Relaxed surfaces of ScF2Cl (Cmcm)

Miller indices refer to the conventional cell with roughly a = 4.0 Å, b = 19.0 Å, c = 3.6 Å. A slab's termination, or an adsorbate's site, needn't be the most stable one. Unless it was free, the lattice is the bulk crystal's, which may come from another functional.

A (010) slab (4 Cl, 8 F and 4 Sc atoms), relaxed in r2SCAN+rVV10:
16
Lattice="3.6021 0 0 0 3.983 0 0 0 31.3789" pbc="T T F"
Cl 2.702 0 7.442
Sc 0.901 0 9.234
F 0.901 1.992 9.446
F 2.702 0 10.217
F 0.901 0 11.645
F 2.702 1.992 12.418
Sc 2.702 0 12.628
Cl 0.901 0 14.417
Cl 2.702 1.992 16.962
Sc 0.901 1.992 18.751
F 0.901 0 18.961
F 2.702 1.992 19.734
F 0.901 1.992 21.162
F 2.702 0 21.933
Sc 2.702 1.992 22.145
Cl 0.901 1.992 23.937

A (010) slab (4 Cl, 8 F and 4 Sc atoms), relaxed in r2SCAN+rVV10:
16
Lattice="3.6021 0 0 0 3.983 0 0 0 32.4051" pbc="T T F"
F 0.901 0 7.341
F 2.702 1.992 8.146
Sc 2.702 0 8.378
Cl 0.901 0 10.163
Cl 2.702 1.992 12.718
Sc 0.901 1.992 14.508
F 0.901 0 14.719
F 2.702 1.992 15.491
F 0.901 1.992 16.914
F 2.702 0 17.686
Sc 2.702 1.992 17.897
Cl 0.901 1.992 19.687
Cl 2.702 0 22.242
Sc 0.901 0 24.027
F 0.901 1.992 24.259
F 2.702 0 25.064

A (010) slab (6 Cl, 12 F and 6 Sc atoms), relaxed in r2SCAN+rVV10 with the first 8 atoms held:
24
Lattice="3.6021 0 0 0 3.983 0 0 0 40.8646" pbc="T T F"
Cl 2.702 1.992 16.936
Sc 0.901 1.992 18.713
F 0.901 0 18.902
F 2.702 1.992 19.699
F 0.901 1.992 21.165
F 2.702 0 21.963
Sc 2.702 1.992 22.151
Cl 0.901 1.992 23.929
Cl 2.702 0 7.442
Sc 0.901 0 9.234
F 0.901 1.992 9.446
F 2.702 0 10.217
F 0.901 0 11.645
F 2.702 1.992 12.418
Sc 2.702 0 12.628
Cl 0.901 0 14.417
Cl 2.702 0 26.447
Sc 0.901 0 28.237
F 0.901 1.992 28.446
F 2.702 0 29.22
F 0.901 0 30.648
F 2.702 1.992 31.419
Sc 2.702 0 31.631
Cl 0.901 0 33.423
